Relaxed structures from a DFT study of these cases:
- a 2-atom Rh cluster on bare cubic TaN(100), distorted
- a single Rh adatom on bare cubic TaN(100), distorted
- a 3-atom Rh cluster on bare cubic TaN(100), distorted
- a 4-atom Rh cluster on bare cubic TaN(100), distorted
- a 5-atom Rh cluster on bare cubic TaN(100), distorted
- a 6-atom Rh cluster on bare cubic TaN(100), distorted

They can include metastable forms and reference structures, such as a clean host or a free molecule. Learned potentials proposed many of the starting structures, and made any amorphous part.

A slab (N48Rh5Ta48), relaxed in PBEsol with the first 32 atoms held:
101
Lattice="12.4087 0 0 0 12.4087 0 0 0 23.4" pbc="T T F"
N 0 0 2
N 3.102 0 2
N 6.204 0 2
N 9.307 0 2
Ta 1.551 1.551 2
Ta 4.653 1.551 2
Ta 7.755 1.551 2
Ta 10.858 1.551 2
N 0 3.102 2
N 3.102 3.102 2
N 6.204 3.102 2
N 9.307 3.102 2
Ta 1.551 4.653 2
Ta 4.653 4.653 2
Ta 7.755 4.653 2
Ta 10.858 4.653 2
N 0 6.204 2
N 3.102 6.204 2
N 6.204 6.204 2
N 9.307 6.204 2
Ta 1.551 7.755 2
Ta 4.653 7.755 2
Ta 7.755 7.755 2
Ta 10.858 7.755 2
N 0 9.306 2
N 3.102 9.306 2
N 6.204 9.306 2
N 9.307 9.306 2
Ta 1.551 10.858 2
Ta 4.653 10.858 2
Ta 7.755 10.858 2
Ta 10.858 10.858 2
Ta 0.145 0.023 4.139
N 10.904 1.524 4.127
N 4.485 1.613 4.081
N 7.909 1.678 4.101
Ta 9.526 3.276 4.116
N 7.769 4.635 4.143
N 4.688 4.667 4.082
Ta 9.516 6.02 4.125
Ta 6.235 6.295 4.139
N 4.502 7.569 4.089
N 7.887 7.748 4.091
N 10.882 7.658 4.142
N 1.51 7.779 4.123
N 1.54 10.71 4.095
N 7.657 10.798 4.144
N 4.703 10.932 4.133
N 10.914 10.998 4.096
Ta 6.225 0.099 4.152
N 1.539 1.679 4.153
Ta 6.219 2.996 4.155
Ta 2.916 3.288 4.176
Ta 12.393 3.27 4.213
Ta 0.008 6.038 4.211
Ta 2.902 6.04 4.181
Ta 6.139 9.215 4.152
Ta 3.175 9.293 4.213
Ta 9.392 9.335 4.195
Ta 12.294 9.294 4.15
Ta 3.01 12.399 4.188
Ta 9.248 12.4 4.205
N 10.917 4.665 4.994
N 1.425 4.642 5.098
N 9.14 2.908 6.12
N 9.114 6.411 6.115
Ta 7.724 1.421 6.246
Ta 4.738 1.465 6.164
Ta 4.961 4.641 6.163
Ta 4.669 7.895 6.183
Ta 7.661 7.867 6.213
Ta 1.616 10.834 6.2
Ta 4.604 10.854 6.221
Ta 7.737 10.874 6.234
Ta 10.744 10.862 6.205
Ta 1.589 1.368 6.294
Ta 10.703 1.398 6.301
N 12.312 2.736 6.317
Ta 7.81 4.647 6.309
N 12.329 6.574 6.315
Ta 1.609 7.926 6.282
Ta 10.712 7.909 6.295
N 3.3 2.974 6.353
N 3.271 6.343 6.36
N 6.234 6.303 6.439
N 12.362 9.388 6.438
N 12.393 12.331 6.408
N 6.266 3.003 6.472
N 6.156 9.412 6.569
N 9.186 9.379 6.583
N 6.149 12.313 6.566
N 9.211 12.321 6.642
N 3.16 12.391 6.586
N 3.148 9.349 6.655
Ta 2.273 4.65 6.929
Ta 11.577 4.655 6.955
Rh 9.587 3.294 7.997
Rh 9.574 5.977 7.982
Rh 0.7 3.102 8.183
Rh 0.699 6.198 8.185
Rh 11.176 4.652 9.455

A slab (N48Rh5Ta48, net moment 0.2 μB), relaxed in r2SCAN+rVV10 with the first 32 atoms held:
101
Lattice="12.4087 0 0 0 12.4087 0 0 0 23.4" pbc="T T F"
N 0 0 2
N 3.102 0 2
N 6.204 0 2
N 9.307 0 2
Ta 1.551 1.551 2
Ta 4.653 1.551 2
Ta 7.755 1.551 2
Ta 10.858 1.551 2
N 0 3.102 2
N 3.102 3.102 2
N 6.204 3.102 2
N 9.307 3.102 2
Ta 1.551 4.653 2
Ta 4.653 4.653 2
Ta 7.755 4.653 2
Ta 10.858 4.653 2
N 0 6.204 2
N 3.102 6.204 2
N 6.204 6.204 2
N 9.307 6.204 2
Ta 1.551 7.755 2
Ta 4.653 7.755 2
Ta 7.755 7.755 2
Ta 10.858 7.755 2
N 0 9.306 2
N 3.102 9.306 2
N 6.204 9.306 2
N 9.307 9.306 2
Ta 1.551 10.858 2
Ta 4.653 10.858 2
Ta 7.755 10.858 2
Ta 10.858 10.858 2
Ta 6.35 0.019 4.131
N 10.828 1.379 4.134
Ta 3.304 3.06 4.106
Ta 6.049 3.06 4.053
Ta 9.405 3.091 4.117
N 1.558 4.458 4.143
N 10.809 4.818 4.131
Ta 2.932 6.164 4.133
Ta 6.366 6.199 4.113
Ta 9.11 6.213 4.129
N 10.822 7.605 4.118
N 1.605 7.899 4.114
N 7.732 7.936 4.11
N 1.613 10.704 4.092
N 7.71 10.681 4.086
N 4.633 11.043 4.104
Ta 9.124 12.387 4.133
Ta 0.135 0 4.206
Ta 2.939 0.047 4.154
N 1.538 1.748 4.153
N 7.764 1.67 4.186
N 7.747 4.51 4.182
N 4.655 4.776 4.19
Ta 0.114 6.198 4.186
N 4.631 7.548 4.178
Ta 3.302 9.288 4.17
Ta 9.417 9.324 4.233
Ta 12.324 9.308 4.211
N 10.851 11.018 4.152
N 4.655 1.383 4.262
Ta 12.279 3.106 4.288
Ta 6.054 9.292 4.283
N 6.253 3.068 6.13
Ta 10.932 1.612 6.239
N 3.02 3.108 6.235
Ta 10.923 4.581 6.24
Ta 1.399 7.821 6.24
Ta 7.751 7.792 6.205
Ta 10.938 7.866 6.244
Ta 4.691 10.742 6.214
Ta 1.407 10.774 6.221
Ta 7.718 10.786 6.201
Ta 1.474 1.546 6.257
N 9.321 3.087 6.343
Ta 1.415 4.643 6.272
N 2.965 6.22 6.306
N 6.284 6.21 6.283
N 9.248 6.156 6.346
Ta 10.932 10.754 6.265
N 9.232 0.034 6.353
Ta 4.713 7.785 6.362
N 3.075 9.3 6.446
N 3.106 12.397 6.353
N 6.224 12.364 6.385
Ta 4.744 4.638 6.482
Ta 4.726 1.522 6.625
N 12.327 6.225 6.576
N 9.316 9.31 6.609
N 12.347 12.384 6.586
N 0.005 3.077 6.719
N 6.219 9.275 6.719
Ta 7.679 1.623 6.798
Ta 7.677 4.584 6.762
N 12.386 9.32 6.934
Rh 3.542 3.126 8.193
Rh 3.826 6.131 8.219
Rh 5.897 1.812 8.75
Rh 8.166 3.153 8.701
Rh 5.88 4.459 8.725

A slab (N48Rh5Ta48), relaxed in RPBE with the first 32 atoms held:
101
Lattice="12.4087 0 0 0 12.4087 0 0 0 23.4" pbc="T T F"
N 0 0 2
N 3.102 0 2
N 6.204 0 2
N 9.307 0 2
Ta 1.551 1.551 2
Ta 4.653 1.551 2
Ta 7.755 1.551 2
Ta 10.858 1.551 2
N 0 3.102 2
N 3.102 3.102 2
N 6.204 3.102 2
N 9.307 3.102 2
Ta 1.551 4.653 2
Ta 4.653 4.653 2
Ta 7.755 4.653 2
Ta 10.858 4.653 2
N 0 6.204 2
N 3.102 6.204 2
N 6.204 6.204 2
N 9.307 6.204 2
Ta 1.551 7.755 2
Ta 4.653 7.755 2
Ta 7.755 7.755 2
Ta 10.858 7.755 2
N 0 9.306 2
N 3.102 9.306 2
N 6.204 9.306 2
N 9.307 9.306 2
Ta 1.551 10.858 2
Ta 4.653 10.858 2
Ta 7.755 10.858 2
Ta 10.858 10.858 2
Ta 3.275 3.074 4.124
Ta 6.098 3.067 4.105
N 7.726 7.913 4.134
N 1.601 10.721 4.144
N 7.711 10.713 4.128
N 4.626 11.02 4.147
Ta 0.115 0.001 4.233
Ta 2.954 0.044 4.198
Ta 6.314 0.03 4.176
N 10.845 1.417 4.183
N 1.538 1.73 4.225
N 7.766 1.655 4.177
Ta 9.38 3.101 4.166
N 7.751 4.526 4.183
N 10.825 4.794 4.165
Ta 0.099 6.193 4.225
Ta 2.961 6.17 4.159
Ta 6.337 6.187 4.161
Ta 9.15 6.208 4.174
N 4.645 7.573 4.224
N 10.827 7.628 4.179
N 1.585 7.873 4.165
N 10.848 10.996 4.197
Ta 9.163 12.395 4.176
N 4.653 1.415 4.302
N 1.566 4.49 4.256
N 4.662 4.756 4.253
Ta 3.256 9.281 4.255
Ta 6.064 9.296 4.323
Ta 9.389 9.324 4.302
Ta 12.332 9.309 4.26
Ta 12.319 3.117 4.371
N 6.273 3.06 6.236
Ta 10.896 1.596 6.334
N 3.083 3.093 6.306
Ta 10.883 4.585 6.331
Ta 1.43 7.835 6.343
Ta 7.767 7.784 6.285
Ta 10.949 7.857 6.348
Ta 1.437 10.768 6.318
Ta 4.689 10.768 6.303
Ta 7.739 10.794 6.287
Ta 1.471 1.576 6.391
N 9.257 3.086 6.391
Ta 1.429 4.603 6.441
N 2.99 6.209 6.388
N 6.288 6.195 6.374
Ta 10.941 10.749 6.363
N 9.225 0.045 6.46
N 9.243 6.14 6.455
Ta 4.686 7.792 6.451
N 3.1 12.401 6.451
N 6.231 12.384 6.462
Ta 4.718 4.661 6.622
N 3.083 9.314 6.612
N 12.357 6.208 6.676
N 9.326 9.304 6.733
N 12.368 12.389 6.69
Ta 4.689 1.527 6.775
N 6.22 9.281 6.809
N 12.366 3.075 6.85
Ta 7.665 1.618 7.013
Ta 7.671 4.579 6.979
N 12.393 9.319 7.072
Rh 3.374 3.146 8.329
Rh 3.745 6.155 8.383
Rh 5.799 1.777 8.947
Rh 5.807 4.464 8.917
Rh 8.122 3.136 8.976

A slab (N48Rh5Ta48, net moment 0.2 μB), relaxed in r2SCAN+rVV10 with the first 32 atoms held:
101
Lattice="12.4087 0 0 0 12.4087 0 0 0 23.4" pbc="T T F"
N 0 0 2
N 3.102 0 2
N 6.204 0 2
N 9.307 0 2
Ta 1.551 1.551 2
Ta 4.653 1.551 2
Ta 7.755 1.551 2
Ta 10.858 1.551 2
N 0 3.102 2
N 3.102 3.102 2
N 6.204 3.102 2
N 9.307 3.102 2
Ta 1.551 4.653 2
Ta 4.653 4.653 2
Ta 7.755 4.653 2
Ta 10.858 4.653 2
N 0 6.204 2
N 3.102 6.204 2
N 6.204 6.204 2
N 9.307 6.204 2
Ta 1.551 7.755 2
Ta 4.653 7.755 2
Ta 7.755 7.755 2
Ta 10.858 7.755 2
N 0 9.306 2
N 3.102 9.306 2
N 6.204 9.306 2
N 9.307 9.306 2
Ta 1.551 10.858 2
Ta 4.653 10.858 2
Ta 7.755 10.858 2
Ta 10.858 10.858 2
Ta 2.885 0.223 4.145
N 4.662 1.603 4.088
N 7.744 1.586 4.077
Ta 0.057 3.026 4.081
N 4.505 4.567 4.119
Ta 0.154 5.981 4.121
Ta 2.893 5.987 4.15
Ta 9.419 6.252 4.104
N 4.56 7.612 4.082
N 1.584 7.774 4.121
N 7.75 7.83 4.12
Ta 9.476 9.219 4.119
Ta 3.244 9.349 4.148
N 7.869 10.827 4.118
N 1.537 10.867 4.107
N 10.928 10.968 4.126
N 4.494 11.081 4.12
Ta 0.045 0.2 4.15
Ta 9.501 0.204 4.175
Ta 9.522 2.932 4.161
Ta 2.883 3.055 4.187
Ta 6.24 3.262 4.17
N 7.973 4.605 4.154
Ta 6.264 6.127 4.211
Ta 6.073 9.358 4.161
Ta 6.225 12.368 4.229
N 11.021 7.605 4.336
Ta 12.35 9.257 4.292
N 10.915 4.589 4.388
N 1.434 1.637 4.932
N 11.022 1.601 4.903
N 1.472 4.493 4.872
Ta 4.838 1.431 6.231
Ta 7.675 1.445 6.243
N 9.284 6.245 6.219
Ta 4.806 7.656 6.209
Ta 1.478 10.742 6.235
Ta 4.806 10.936 6.232
Ta 7.65 10.978 6.222
N 9.149 3.123 6.261
Ta 4.827 4.771 6.275
N 0.033 6.278 6.284
Ta 7.61 7.59 6.344
Ta 1.473 7.866 6.318
N 9.321 9.306 6.322
Ta 10.977 10.716 6.251
Ta 7.66 4.766 6.375
N 3.134 6.196 6.371
N 3.181 9.307 6.387
N 3.127 12.391 6.416
N 9.36 12.351 6.428
N 3.228 3.077 6.549
N 6.224 3.1 6.469
Ta 10.979 7.857 6.529
N 6.261 9.305 6.48
N 0.001 3.095 6.586
Ta 10.868 4.61 6.584
N 0.045 12.338 6.748
Ta 10.996 1.481 6.899
Ta 1.556 1.659 6.89
Ta 1.606 4.568 6.854
N 0.032 9.324 6.926
N 6.127 6.214 7.03
N 6.197 12.377 6.975
Rh 9.515 6.079 8.201
Rh 9.583 3.231 8.284
Rh 12.288 6.007 8.288
Rh 12.329 3.227 8.55
Rh 10.757 4.796 10.008

A slab (N48Rh5Ta48, net moment 1.4 μB), relaxed in RPBE with the first 32 atoms held:
101
Lattice="12.4087 0 0 0 12.4087 0 0 0 23.4" pbc="T T F"
N 0 0 2
N 3.102 0 2
N 6.204 0 2
N 9.307 0 2
Ta 1.551 1.551 2
Ta 4.653 1.551 2
Ta 7.755 1.551 2
Ta 10.858 1.551 2
N 0 3.102 2
N 3.102 3.102 2
N 6.204 3.102 2
N 9.307 3.102 2
Ta 1.551 4.653 2
Ta 4.653 4.653 2
Ta 7.755 4.653 2
Ta 10.858 4.653 2
N 0 6.204 2
N 3.102 6.204 2
N 6.204 6.204 2
N 9.307 6.204 2
Ta 1.551 7.755 2
Ta 4.653 7.755 2
Ta 7.755 7.755 2
Ta 10.858 7.755 2
N 0 9.306 2
N 3.102 9.306 2
N 6.204 9.306 2
N 9.307 9.306 2
Ta 1.551 10.858 2
Ta 4.653 10.858 2
Ta 7.755 10.858 2
Ta 10.858 10.858 2
N 4.63 1.63 4.106
N 7.76 1.622 4.113
N 4.6 7.747 4.116
N 7.816 7.734 4.15
N 4.393 10.79 4.13
N 8.007 10.792 4.137
N 10.921 10.906 4.14
Ta 2.92 0.184 4.216
Ta 9.493 0.191 4.202
Ta 12.407 0.216 4.152
Ta 0.007 3.13 4.156
Ta 2.869 3.102 4.229
Ta 9.538 3.105 4.233
Ta 6.2 3.226 4.237
N 4.469 4.64 4.16
N 7.928 4.649 4.223
Ta 0.012 6.107 4.157
Ta 9.545 6.147 4.187
Ta 2.88 6.159 4.214
Ta 2.87 9.114 4.197
Ta 9.528 9.107 4.193
Ta 6.198 9.408 4.196
N 1.486 10.902 4.151
Ta 6.203 12.328 4.171
Ta 6.241 6.141 4.259
Ta 0.003 9.097 4.277
N 1.442 4.634 4.948
N 10.988 4.628 4.886
N 1.416 7.579 4.924
N 10.986 7.586 4.917
N 1.42 1.646 4.955
N 10.982 1.642 4.957
Ta 4.804 1.402 6.287
Ta 7.647 1.433 6.315
Ta 4.792 4.73 6.347
Ta 4.761 7.658 6.283
Ta 1.486 10.824 6.301
Ta 10.942 10.808 6.284
Ta 4.774 10.957 6.282
Ta 7.627 10.973 6.285
N 9.131 3.047 6.403
N 9.226 6.206 6.434
Ta 7.628 7.636 6.397
Ta 7.645 4.71 6.524
N 3.105 9.297 6.478
N 6.199 9.324 6.534
N 9.318 9.318 6.455
N 3.084 12.376 6.549
N 9.341 12.358 6.515
N 3.185 3.082 6.636
N 6.178 3.075 6.573
N 3.153 6.202 6.727
N 0.029 3.062 6.771
N 0.036 6.221 6.764
Ta 10.916 4.643 6.95
Ta 1.485 7.737 6.941
Ta 10.877 7.791 6.949
N 0.014 9.313 6.925
N 0.021 12.374 6.946
Ta 10.903 1.501 6.995
Ta 1.523 1.587 6.968
Ta 1.594 4.634 7.001
N 6.152 6.218 7.046
N 6.176 12.345 7.126
Rh 9.466 3.196 8.48
Rh 9.444 6.115 8.499
Rh 12.355 3.218 8.766
Rh 12.327 6.066 8.758
Rh 10.659 4.639 10.333

A slab (N48Rh6Ta48), relaxed in PBEsol with the first 32 atoms held:
102
Lattice="12.4087 0 0 0 12.4087 0 0 0 23.4" pbc="T T F"
N 0 0 2
N 3.102 0 2
N 6.204 0 2
N 9.307 0 2
Ta 1.551 1.551 2
Ta 4.653 1.551 2
Ta 7.755 1.551 2
Ta 10.858 1.551 2
N 0 3.102 2
N 3.102 3.102 2
N 6.204 3.102 2
N 9.307 3.102 2
Ta 1.551 4.653 2
Ta 4.653 4.653 2
Ta 7.755 4.653 2
Ta 10.858 4.653 2
N 0 6.204 2
N 3.102 6.204 2
N 6.204 6.204 2
N 9.307 6.204 2
Ta 1.551 7.755 2
Ta 4.653 7.755 2
Ta 7.755 7.755 2
Ta 10.858 7.755 2
N 0 9.306 2
N 3.102 9.306 2
N 6.204 9.306 2
N 9.307 9.306 2
Ta 1.551 10.858 2
Ta 4.653 10.858 2
Ta 7.755 10.858 2
Ta 10.858 10.858 2
Ta 2.962 -0.001 4.143
N 4.65 1.395 4.115
Ta 9.464 3.046 4.066
Ta 12.251 3.071 4.068
N 4.658 4.821 4.098
Ta 0.138 6.198 4.081
Ta 6.366 6.18 4.131
Ta 9.129 6.185 4.078
N 4.68 7.578 4.094
N 1.539 7.914 4.127
Ta 9.477 9.271 4.139
N 1.558 10.682 4.099
N 7.788 10.69 4.106
N 4.646 11.004 4.104
N 10.846 11.015 4.099
Ta 0.12 0.011 4.211
Ta 9.181 0.016 4.174
N 1.559 1.707 4.171
N 7.745 1.703 4.164
Ta 3.22 3.109 4.197
Ta 6.093 3.108 4.191
N 1.533 4.499 4.179
N 7.784 4.476 4.221
N 10.852 4.775 4.164
Ta 2.965 6.201 4.193
N 10.86 7.578 4.193
N 7.769 7.9 4.202
Ta 3.241 9.291 4.16
Ta 6.102 9.291 4.176
Ta 12.25 9.296 4.167
Ta 6.336 12.401 4.18
N 10.872 1.392 4.272
Ta 4.678 1.555 6.21
N 9.254 3.039 6.179
N 0.08 3.088 6.185
Ta 4.636 4.642 6.192
N 0.079 6.226 6.232
N 9.319 6.232 6.192
Ta 4.635 7.776 6.182
Ta 1.529 10.899 6.19
Ta 4.692 10.855 6.196
Ta 7.695 10.938 6.21
Ta 10.9 10.859 6.217
Ta 1.524 1.504 6.298
Ta 7.7 1.522 6.283
Ta 1.644 4.679 6.341
Ta 1.651 7.707 6.256
N 9.274 9.437 6.305
Ta 10.903 1.448 6.448
Ta 7.682 4.612 6.405
Ta 10.834 4.635 6.362
Ta 7.702 7.682 6.367
Ta 10.988 7.759 6.413
N 0.068 9.306 6.439
N 3.119 3.069 6.511
N 6.166 3.103 6.549
N 6.161 6.208 6.457
N 3.115 9.343 6.503
N 6.209 9.301 6.506
N 3.12 12.398 6.492
N 9.304 12.403 6.483
N 6.146 0.007 6.608
N 3.174 6.213 6.575
N 0.023 12.374 6.605
Rh 9.441 3.228 8.149
Rh 12.15 3.203 8.133
Rh 9.376 8.615 8.133
Rh 9.296 5.9 8.168
Rh 12.102 5.984 8.181
Rh 10.76 4.586 9.844

A slab (N48Rh6Ta48), relaxed in PBEsol with the first 32 atoms held:
102
Lattice="12.4087 0 0 0 12.4087 0 0 0 23.4" pbc="T T F"
N 0 0 2
N 3.102 0 2
N 6.204 0 2
N 9.307 0 2
Ta 1.551 1.551 2
Ta 4.653 1.551 2
Ta 7.755 1.551 2
Ta 10.858 1.551 2
N 0 3.102 2
N 3.102 3.102 2
N 6.204 3.102 2
N 9.307 3.102 2
Ta 1.551 4.653 2
Ta 4.653 4.653 2
Ta 7.755 4.653 2
Ta 10.858 4.653 2
N 0 6.204 2
N 3.102 6.204 2
N 6.204 6.204 2
N 9.307 6.204 2
Ta 1.551 7.755 2
Ta 4.653 7.755 2
Ta 7.755 7.755 2
Ta 10.858 7.755 2
N 0 9.306 2
N 3.102 9.306 2
N 6.204 9.306 2
N 9.307 9.306 2
Ta 1.551 10.858 2
Ta 4.653 10.858 2
Ta 7.755 10.858 2
Ta 10.858 10.858 2
N 4.679 1.389 4.109
N 7.727 1.709 4.129
Ta 9.444 3.084 4.099
Ta 12.248 3.075 4.081
N 7.763 4.53 4.126
N 4.652 4.824 4.102
Ta 0.17 6.174 4.088
Ta 6.36 6.206 4.128
Ta 9.175 6.208 4.092
N 4.646 7.581 4.104
N 7.756 7.91 4.133
Ta 12.264 9.312 4.138
N 1.56 10.692 4.108
N 7.764 10.685 4.109
N 4.666 11.01 4.109
N 10.838 11.019 4.111
Ta 6.359 12.402 4.142
Ta 2.986 0.004 4.187
Ta 9.179 0.023 4.207
N 10.863 1.384 4.2
N 1.546 1.706 4.157
Ta 3.22 3.098 4.201
Ta 6.077 3.122 4.154
N 1.541 4.471 4.186
N 10.853 4.784 4.179
Ta 2.956 6.194 4.2
N 10.891 7.596 4.163
N 1.532 7.91 4.15
Ta 3.224 9.292 4.191
Ta 6.069 9.294 4.156
Ta 9.438 9.282 4.223
Ta 0.137 12.404 4.155
Ta 4.596 1.543 6.198
N 0.077 3.074 6.191
N 9.107 3.195 6.198
Ta 4.609 4.639 6.205
N 9.169 6.146 6.222
N 12.391 6.287 6.202
Ta 4.602 7.805 6.19
Ta 10.793 10.803 6.205
Ta 1.599 10.903 6.203
Ta 4.597 10.855 6.205
Ta 7.766 10.872 6.199
Ta 1.594 1.513 6.279
Ta 7.814 1.511 6.252
Ta 1.633 7.691 6.287
Ta 7.821 7.786 6.267
Ta 10.808 7.849 6.329
Ta 10.861 1.468 6.391
N 6.179 3.104 6.412
Ta 10.829 4.64 6.396
Ta 1.673 4.674 6.357
N 6.213 6.208 6.353
N 0.001 9.309 6.419
N 6.183 9.322 6.48
N 6.191 12.405 6.461
N 9.312 12.366 6.543
N 12.398 12.374 6.459
N 3.105 3.091 6.561
N 3.186 6.225 6.579
N 3.076 9.318 6.579
N 9.248 9.364 6.601
N 3.13 12.396 6.628
Ta 7.609 4.658 6.874
Rh 9.717 3.03 8.141
Rh 0 5.873 8.148
Rh 12.307 3.205 8.164
Rh 9.748 6.21 8.168
Rh 7.892 4.624 9.158
Rh 10.785 4.596 9.786

A slab (N48Rh6Ta48), relaxed in PBEsol with the first 32 atoms held:
102
Lattice="12.4087 0 0 0 12.4087 0 0 0 23.4" pbc="T T F"
N 0 0 2
N 3.102 0 2
N 6.204 0 2
N 9.307 0 2
Ta 1.551 1.551 2
Ta 4.653 1.551 2
Ta 7.755 1.551 2
Ta 10.858 1.551 2
N 0 3.102 2
N 3.102 3.102 2
N 6.204 3.102 2
N 9.307 3.102 2
Ta 1.551 4.653 2
Ta 4.653 4.653 2
Ta 7.755 4.653 2
Ta 10.858 4.653 2
N 0 6.204 2
N 3.102 6.204 2
N 6.204 6.204 2
N 9.307 6.204 2
Ta 1.551 7.755 2
Ta 4.653 7.755 2
Ta 7.755 7.755 2
Ta 10.858 7.755 2
N 0 9.306 2
N 3.102 9.306 2
N 6.204 9.306 2
N 9.307 9.306 2
Ta 1.551 10.858 2
Ta 4.653 10.858 2
Ta 7.755 10.858 2
Ta 10.858 10.858 2
N 4.629 1.384 4.105
N 10.86 1.382 4.102
N 1.58 1.717 4.085
N 7.719 1.702 4.107
N 7.721 4.488 4.118
N 4.662 4.821 4.126
N 10.869 4.807 4.126
Ta 0.184 6.203 4.118
Ta 2.938 6.204 4.071
N 4.646 7.632 4.123
N 10.863 7.58 4.117
N 7.762 7.916 4.095
Ta 3.242 9.305 4.064
Ta 6.044 9.307 4.103
Ta 12.268 9.301 4.143
N 7.758 10.691 4.099
N 10.878 11.035 4.101
Ta 2.936 12.356 4.111
Ta 0.166 0.006 4.157
Ta 9.178 0 4.193
Ta 3.256 3.127 4.206
Ta 6.035 3.104 4.171
Ta 9.419 3.096 4.195
Ta 12.279 3.099 4.159
N 1.541 4.494 4.176
Ta 6.298 6.214 4.168
Ta 9.178 6.193 4.21
N 1.537 7.897 4.191
Ta 9.45 9.309 4.19
N 1.52 10.695 4.223
N 4.641 10.983 4.206
Ta 6.308 12.38 4.16
N 3.161 6.356 6.105
N 3.167 9.303 6.134
Ta 1.498 1.463 6.219
Ta 7.799 1.546 6.199
Ta 4.669 1.628 6.229
Ta 10.775 1.57 6.196
Ta 10.779 4.612 6.231
Ta 7.812 4.653 6.208
Ta 7.796 7.708 6.187
Ta 10.77 7.751 6.221
Ta 10.786 10.843 6.192
Ta 7.812 10.916 6.191
N 3.128 0.053 6.281
N 12.331 6.201 6.298
N 6.232 9.29 6.311
N 0 3.106 6.434
Ta 4.609 4.678 6.383
N 6.176 6.249 6.45
N 12.335 9.276 6.369
N 6.216 12.402 6.445
N 12.351 12.377 6.42
N 3.069 2.992 6.455
N 6.224 3.126 6.49
Ta 1.658 4.645 6.454
Ta 1.497 10.801 6.504
N 9.312 0.017 6.628
N 9.266 3.084 6.641
N 9.311 6.185 6.605
Ta 1.638 7.84 6.614
N 9.256 9.313 6.562
Ta 4.669 10.797 6.596
Ta 4.607 7.817 6.794
Rh 0.669 6.206 8.221
Rh 3.028 11.872 8.206
Rh 3.153 4.779 8.438
Rh 3.134 7.331 8.687
Rh 1.788 9.542 8.674
Rh 4.379 9.613 8.767

A slab (N48Rh6Ta48), relaxed in PBEsol with the first 32 atoms held:
102
Lattice="12.4087 0 0 0 12.4087 0 0 0 23.4" pbc="T T F"
N 0 0 2
N 3.102 0 2
N 6.204 0 2
N 9.307 0 2
Ta 1.551 1.551 2
Ta 4.653 1.551 2
Ta 7.755 1.551 2
Ta 10.858 1.551 2
N 0 3.102 2
N 3.102 3.102 2
N 6.204 3.102 2
N 9.307 3.102 2
Ta 1.551 4.653 2
Ta 4.653 4.653 2
Ta 7.755 4.653 2
Ta 10.858 4.653 2
N 0 6.204 2
N 3.102 6.204 2
N 6.204 6.204 2
N 9.307 6.204 2
Ta 1.551 7.755 2
Ta 4.653 7.755 2
Ta 7.755 7.755 2
Ta 10.858 7.755 2
N 0 9.306 2
N 3.102 9.306 2
N 6.204 9.306 2
N 9.307 9.306 2
Ta 1.551 10.858 2
Ta 4.653 10.858 2
Ta 7.755 10.858 2
Ta 10.858 10.858 2
Ta 0.15 0.045 4.057
Ta 2.935 0.06 4.077
N 7.779 1.722 4.108
Ta 9.478 3.109 4.129
N 1.547 4.5 4.107
N 7.795 4.503 4.103
N 4.626 4.814 4.104
N 10.876 4.821 4.093
Ta 2.946 6.217 4.141
Ta 9.187 6.233 4.142
N 4.65 7.602 4.149
N 7.758 7.924 4.123
Ta 3.278 9.322 4.081
Ta 9.495 9.287 4.106
Ta 12.263 9.289 4.071
N 7.777 10.695 4.117
Ta 6.321 -0.001 4.209
N 4.671 1.405 4.151
N 10.844 1.392 4.16
Ta 3.223 3.079 4.154
Ta 6.092 3.115 4.196
Ta 12.305 3.072 4.233
Ta 0.128 6.239 4.221
Ta 6.324 6.211 4.203
N 1.574 7.934 4.186
Ta 6.083 9.32 4.201
N 1.56 10.744 4.158
N 4.642 11.034 4.173
N 10.87 10.997 4.223
Ta 9.17 12.407 4.162
N 10.87 7.616 4.28
N 1.55 1.691 4.366
N 3.194 0.034 6.183
N 0.005 0.07 6.202
Ta 7.696 1.536 6.197
Ta 4.723 4.632 6.19
Ta 10.91 4.593 6.191
Ta 1.51 4.733 6.205
Ta 7.69 4.669 6.194
Ta 7.691 7.724 6.228
N 3.146 9.239 6.197
N 9.195 9.333 6.21
N 12.373 9.3 6.205
Ta 7.661 10.88 6.23
Ta 4.702 1.593 6.267
Ta 10.908 1.602 6.278
Ta 1.531 7.703 6.333
Ta 4.753 7.781 6.277
Ta 4.756 10.851 6.333
N 9.27 0.025 6.41
N 3.099 3.148 6.444
N 9.297 3.11 6.44
N 3.135 6.193 6.413
N 9.317 6.19 6.403
Ta 1.551 10.87 6.356
Ta 1.529 1.627 6.541
Ta 11.001 7.647 6.461
Ta 10.855 10.956 6.459
N 6.183 0.043 6.598
N 0.043 3.13 6.615
N 6.244 3.117 6.612
N 12.388 6.14 6.647
N 6.183 6.172 6.624
N 6.251 9.293 6.582
Rh 9.811 9.274 8.084
Rh 2.885 9.556 8.149
Rh 2.828 12.329 8.133
Rh 0.163 9.433 8.177
Rh 0.09 12.2 8.168
Rh 1.538 10.868 9.836
